Relaxed structures from a DFT study of one K atom on free-standing graphene with a divacancy whose 4 rim atoms each carry one H

They can include metastable forms and reference structures, such as a clean host or a free molecule. Learned potentials proposed many of the starting structures, and made any amorphous part.

A slab (C70H4K, net moment 0.9 μB), relaxed in r2SCAN+rVV10:
75
Lattice="14.7285 0 0 -7.3642 12.7552 0 0 0 14" pbc="T T F"
H 13.705 0.159 5.507
H -6.716 11.95 5.509
C 6.758 10.247 5.775
C 7.989 10.909 5.78
C 5.494 10.977 5.774
C 5.452 12.374 5.778
C 6.75 8.846 6.01
C 4.284 10.269 6.01
C 11.675 0.358 6.133
C 5.522 8.143 6.14
C 4.29 8.855 6.14
C -5.529 10.291 6.135
C 7.987 8.151 6.152
C 9.211 8.865 6.212
C 3.064 10.993 6.151
C 3.07 12.411 6.211
C 9.215 0.366 6.338
C 6.762 6.03 6.321
C 5.531 6.736 6.294
C 7.99 6.736 6.275
C -4.292 8.164 6.339
C 3.067 8.159 6.294
C 1.84 8.872 6.321
C 1.838 10.288 6.275
C 6.76 0.372 6.443
C 9.226 1.783 6.374
C 11.694 1.772 6.4
C 7.999 2.493 6.416
C 10.466 2.481 6.409
C 7.995 3.909 6.412
C 10.452 3.906 6.448
C 6.767 4.617 6.411
C 9.225 4.613 6.408
C -3.059 6.041 6.443
C 4.305 6.038 6.409
C 9.219 6.033 6.359
C 3.076 6.748 6.409
C 10.441 6.747 6.378
C -1.842 8.174 6.418
C 0.614 8.169 6.412
C -3.07 8.882 6.376
C -0.613 8.879 6.414
C -3.085 10.305 6.411
C -0.618 10.296 6.41
C -4.314 11.015 6.403
C -1.845 11.006 6.449
C 0.614 11.001 6.359
C 0.621 12.416 6.378
C 6.766 1.789 6.462
C 5.543 2.5 6.536
C 5.54 3.915 6.494
C 4.311 4.627 6.518
C 11.675 4.625 6.477
C 1.85 6.048 6.518
C -0.607 6.051 6.536
C -1.835 6.755 6.462
C 0.619 6.756 6.494
C -1.833 12.424 6.478
C 4.31 0.381 6.586
C 4.314 1.797 6.638
C -1.827 3.924 6.585
C 3.089 3.931 6.644
C -0.602 4.635 6.637
C 1.859 4.641 6.644
C 3.094 2.518 6.744
C 12.913 2.501 6.652
C 0.632 3.94 6.743
C -4.292 12.434 6.654
C 1.884 1.812 6.948
C 0.626 2.539 6.947
C 1.931 0.422 6.976
C -0.601 1.883 6.974
H 14.115 0.832 7.198
H -6.338 12.641 7.2
K 5.864 10.157 8.493

A slab (C70H4K), relaxed in r2SCAN+rVV10:
75
Lattice="14.7285 0 0 -7.3642 12.7552 0 0 0 14" pbc="T T F"
H -6.735 11.919 5.433
H 13.692 0.146 5.578
C 7.977 10.886 5.736
C 6.743 10.235 5.831
C 5.484 10.97 5.89
C 5.442 12.361 5.865
C 6.736 8.838 6.089
C -5.53 10.277 6.089
C 4.279 10.261 6.139
C 11.666 0.348 6.218
C 5.513 8.138 6.244
C 7.977 8.138 6.191
C 9.206 8.852 6.212
C 7.98 6.725 6.336
C 4.283 8.851 6.252
C 3.06 10.983 6.257
C 3.065 12.4 6.302
C 9.207 0.356 6.418
C 6.753 6.021 6.401
C 9.212 6.023 6.414
C 5.521 6.732 6.385
C 10.434 6.737 6.421
C -4.296 8.152 6.359
C 3.062 8.152 6.39
C -3.075 8.874 6.394
C 1.834 8.865 6.409
C -3.09 10.295 6.418
C 1.833 10.279 6.365
C -4.323 11.007 6.381
C 0.607 10.992 6.431
C 6.751 0.363 6.507
C 6.758 1.779 6.533
C 9.219 1.773 6.45
C 11.687 1.763 6.472
C 7.99 2.484 6.492
C 10.458 2.473 6.481
C 7.987 3.899 6.487
C 10.445 3.897 6.513
C 6.757 4.609 6.491
C 9.216 4.604 6.475
C 11.666 4.617 6.537
C -3.065 6.032 6.493
C 4.298 6.031 6.499
C -1.843 6.747 6.512
C 3.068 6.742 6.498
C -1.847 8.165 6.457
C 0.609 8.161 6.482
C -0.621 8.871 6.467
C -0.625 10.287 6.462
C -1.853 10.998 6.481
C -1.842 12.415 6.522
C 0.614 12.407 6.451
C 4.299 0.371 6.623
C 5.534 2.492 6.607
C -1.834 3.917 6.645
C 5.532 3.906 6.575
C 4.303 4.621 6.601
C -0.614 6.044 6.596
C 1.844 6.04 6.594
C 0.612 6.75 6.563
C -4.306 12.424 6.648
C 4.304 1.786 6.695
C 12.902 2.494 6.717
C 3.081 3.923 6.717
C -0.611 4.628 6.697
C 1.849 4.634 6.712
C 3.085 2.51 6.803
C 0.624 3.932 6.8
C 1.911 0.413 6.956
C 1.873 1.802 6.982
C -0.611 1.877 7.039
C 0.614 2.53 6.997
H -6.382 12.644 7.095
H 14.095 0.83 7.282
K 7.745 10.136 8.567

A slab (C70H4K, net moment 1 μB), relaxed in r2SCAN+rVV10:
75
Lattice="14.7285 0 0 -7.3642 12.7552 0 0 0 14" pbc="T T F"
H 13.683 0.126 4.981
H -6.734 11.916 4.994
C 6.746 10.23 5.341
C 7.975 10.881 5.288
C 5.485 10.957 5.338
C 5.433 12.347 5.279
C 11.661 0.335 5.625
C 6.739 8.832 5.573
C -5.542 10.268 5.635
C 4.278 10.253 5.571
C 5.513 8.131 5.678
C 7.972 8.136 5.682
C 4.284 8.841 5.678
C 9.196 8.847 5.729
C 3.058 10.973 5.68
C 3.062 12.389 5.723
C 9.205 0.347 5.836
C 6.751 6.015 5.823
C 5.521 6.724 5.799
C 7.977 6.72 5.787
C -4.304 8.146 5.841
C 3.061 8.144 5.8
C 1.832 8.855 5.826
C 1.829 10.269 5.788
C 6.752 0.354 5.934
C 6.758 1.769 5.948
C 9.214 1.764 5.858
C 11.68 1.757 5.873
C 7.988 2.474 5.901
C 10.453 2.466 5.885
C 7.983 3.893 5.898
C 10.439 3.889 5.93
C 6.756 4.601 5.897
C 9.211 4.597 5.897
C -3.071 6.025 5.931
C 4.295 6.024 5.893
C 9.205 6.016 5.858
C -1.848 6.738 5.949
C 3.068 6.733 5.894
C 10.429 6.731 5.876
C -1.853 8.156 5.906
C 0.605 8.153 5.901
C -3.08 8.862 5.866
C -0.622 8.861 5.904
C -3.092 10.287 5.896
C -0.626 10.276 5.904
C -4.32 10.995 5.885
C -1.853 10.985 5.939
C 0.606 10.98 5.861
C 0.613 12.398 5.876
C 5.533 2.482 6.015
C 5.529 3.898 5.97
C 4.303 4.611 5.988
C 11.661 4.607 5.961
C -0.618 6.033 6.014
C 1.84 6.033 5.988
C 0.61 6.738 5.971
C -1.842 12.403 5.969
C 4.303 0.358 6.075
C 4.307 1.778 6.114
C 12.893 2.481 6.132
C -1.843 3.906 6.067
C 3.08 3.915 6.099
C -0.615 4.619 6.109
C 1.849 4.625 6.098
C -4.298 12.407 6.144
C 3.086 2.503 6.197
C 0.623 3.924 6.194
C 1.872 1.795 6.377
C -0.616 1.859 6.447
C 0.617 2.519 6.373
C 1.917 0.398 6.457
H 14.099 0.798 6.628
H -6.359 12.612 6.641
K 0.905 1.598 9.019

A slab (C70H4K, net moment 1 μB), relaxed in r2SCAN+rVV10:
75
Lattice="14.7285 0 0 -7.3642 12.7552 0 0 0 14" pbc="T T F"
H 13.677 0.122 4.98
H -6.734 11.906 4.977
C 7.974 10.875 5.284
C 5.43 12.344 5.285
C 6.743 10.225 5.35
C 5.482 10.953 5.351
C 11.659 0.332 5.637
C 6.738 8.83 5.596
C -5.543 10.264 5.636
C 4.277 10.251 5.596
C 5.512 8.129 5.713
C 7.971 8.134 5.705
C 4.283 8.839 5.713
C 9.196 8.844 5.742
C 3.057 10.971 5.705
C 3.06 12.386 5.743
C 5.52 6.723 5.843
C 7.976 6.718 5.819
C 3.061 8.143 5.843
C 1.828 10.267 5.819
C 9.204 0.345 5.859
C 9.212 1.762 5.883
C 11.679 1.755 5.886
C 7.987 2.472 5.932
C 10.452 2.464 5.906
C 7.982 3.891 5.934
C 6.756 4.6 5.94
C 9.21 4.595 5.929
C 4.295 6.023 5.943
C 6.75 6.014 5.864
C 9.204 6.014 5.888
C 3.067 6.732 5.943
C 10.428 6.729 5.901
C -4.305 8.144 5.858
C -1.854 8.154 5.932
C 0.604 8.151 5.939
C -3.081 8.86 5.882
C -0.623 8.859 5.933
C 1.831 8.854 5.864
C -3.093 10.285 5.905
C -0.627 10.274 5.928
C -4.321 10.993 5.885
C 0.605 10.979 5.888
C 0.612 12.396 5.901
C 6.751 0.352 5.958
C 6.756 1.767 5.979
C 5.532 2.48 6.05
C 5.529 3.897 6.013
C 10.438 3.887 5.956
C 4.303 4.61 6.035
C 11.66 4.605 5.988
C -3.072 6.023 5.958
C -0.619 6.031 6.05
C 1.839 6.032 6.035
C -1.849 6.736 5.979
C 0.609 6.737 6.013
C -1.855 10.984 5.955
C -1.843 12.401 5.987
C 4.301 0.356 6.089
C 4.305 1.775 6.139
C 12.892 2.478 6.146
C -1.844 3.904 6.091
C 3.079 3.913 6.14
C -0.616 4.617 6.14
C 1.848 4.624 6.14
C -4.301 12.404 6.144
C 3.085 2.5 6.225
C 0.622 3.922 6.225
C 1.869 1.792 6.39
C 0.616 2.516 6.391
C 1.913 0.393 6.452
C -0.617 1.854 6.454
H 14.099 0.791 6.623
H -6.366 12.607 6.62
K 0.886 1.529 9.023

A slab (C70H4K), relaxed in r2SCAN+rVV10:
75
Lattice="14.7285 0 0 -7.3642 12.7552 0 0 0 14" pbc="T T F"
K 13.158 0.351 5.331
C 4.306 4.607 7.133
C 4.294 6.016 7.103
C 3.063 6.727 7.092
C 3.051 8.137 7.092
C 1.819 8.85 7.125
C 6.749 0.353 7.242
C 6.765 1.768 7.238
C 5.543 2.483 7.221
C 3.084 3.916 7.222
C 5.538 3.895 7.169
C 6.763 4.596 7.201
C 1.839 6.033 7.167
C 6.756 6.008 7.213
C 0.601 6.737 7.201
C 5.519 6.71 7.163
C 0.593 8.149 7.164
C 5.503 8.114 7.234
C 4.274 8.827 7.16
C -0.636 8.86 7.232
C -0.64 10.276 7.243
C 1.814 10.263 7.187
C 0.591 10.979 7.213
C 0.608 12.394 7.242
C 9.2 0.342 7.331
C 4.317 1.786 7.321
C 7.995 2.472 7.288
C 7.991 3.886 7.277
C 1.857 4.633 7.274
C 9.218 4.588 7.347
C -0.622 6.033 7.307
C 9.21 6.008 7.344
C -1.853 6.738 7.335
C 7.979 6.712 7.296
C -1.862 8.158 7.304
C 4.254 10.231 7.297
C -1.863 10.989 7.328
C 3.037 10.96 7.297
H -6.881 11.952 7.299
C -1.844 12.405 7.298
C 4.306 0.372 7.398
C 9.219 1.759 7.384
C 3.103 2.513 7.364
C 0.641 3.944 7.447
C 10.446 3.878 7.444
C -0.609 4.62 7.423
C -3.071 6.02 7.398
C 10.427 6.727 7.389
C -4.309 8.146 7.413
C 7.968 8.127 7.365
C 6.722 8.804 7.377
C 9.187 8.849 7.442
C -3.091 8.868 7.377
C -3.102 10.292 7.417
C 7.907 10.891 7.437
C 3.05 12.374 7.428
C 10.454 2.455 7.505
C -1.831 3.903 7.525
C 11.665 4.603 7.463
C 6.706 10.205 7.495
C -5.56 10.276 7.491
C 0.662 2.556 7.642
C 5.448 10.902 7.61
C -4.323 11.006 7.554
C 11.676 1.737 7.686
C 1.914 1.837 7.689
C -0.543 1.879 7.704
C 12.917 2.479 7.664
C -4.278 12.441 7.663
C 11.628 0.297 7.759
H -0.454 0.821 7.762
C 1.984 0.486 8.007
C 5.374 12.224 8.046
H 1.171 0.054 8.56
H 6.176 12.571 8.669

A slab (C70H4K), relaxed in r2SCAN+rVV10:
75
Lattice="14.7285 0 0 -7.3642 12.7552 0 0 0 14" pbc="T T F"
H 7.79 11.651 5.333
H -0.546 1.025 5.439
C 7.893 10.778 5.949
C -0.576 1.956 5.973
C -5.562 10.226 6.222
H 0.932 0.02 6.26
C 1.893 0.472 6.289
C 1.878 1.854 6.326
C 12.909 2.517 6.311
C 0.629 2.576 6.276
C -4.338 10.986 6.291
C -4.316 12.431 6.313
C 4.292 0.371 6.435
C 11.689 1.763 6.427
C 6.713 10.178 6.384
C 11.675 0.328 6.499
C 4.303 1.788 6.525
C 3.093 2.532 6.499
C 9.187 8.834 6.544
C -3.104 10.286 6.461
C 5.482 10.918 6.501
C -1.867 10.99 6.516
C -1.849 12.409 6.495
C 3.066 12.386 6.535
C 9.205 0.346 6.553
C 6.746 0.355 6.557
C 6.758 1.77 6.615
C 9.221 1.762 6.586
C 5.533 2.484 6.637
C 7.992 2.472 6.65
C 10.46 2.464 6.551
C -1.834 3.918 6.56
C 0.621 3.948 6.583
C 10.445 3.886 6.632
C -0.616 4.636 6.627
C -4.307 8.143 6.632
C -3.09 8.868 6.577
C 4.26 10.23 6.6
C -0.639 10.281 6.609
C 0.594 10.985 6.614
C 3.05 10.969 6.607
C 5.475 12.3 6.573
C 0.609 12.398 6.571
H 13.783 0.025 6.734
C 3.081 3.93 6.661
C 5.53 3.895 6.738
C 7.987 3.885 6.719
C 1.846 4.635 6.714
C 9.216 4.589 6.712
C 11.662 4.611 6.659
C -3.072 6.025 6.712
C -0.624 6.046 6.722
C 9.209 6.006 6.743
C -1.854 6.747 6.711
C 10.426 6.728 6.716
C 7.969 8.116 6.672
C -1.86 8.164 6.665
C 0.595 8.159 6.745
C 4.271 8.828 6.729
C 6.73 8.805 6.68
C -0.634 8.868 6.674
C 1.821 8.859 6.739
C 1.819 10.271 6.664
C 4.302 4.615 6.768
C 6.757 4.593 6.78
C 1.834 6.038 6.802
C 4.291 6.021 6.846
C 6.751 6.005 6.825
C 0.601 6.748 6.771
C 3.059 6.732 6.836
C 7.978 6.707 6.772
C 3.048 8.14 6.787
C 5.504 8.12 6.804
C 5.517 6.715 6.857
K -6.228 11.555 8.667
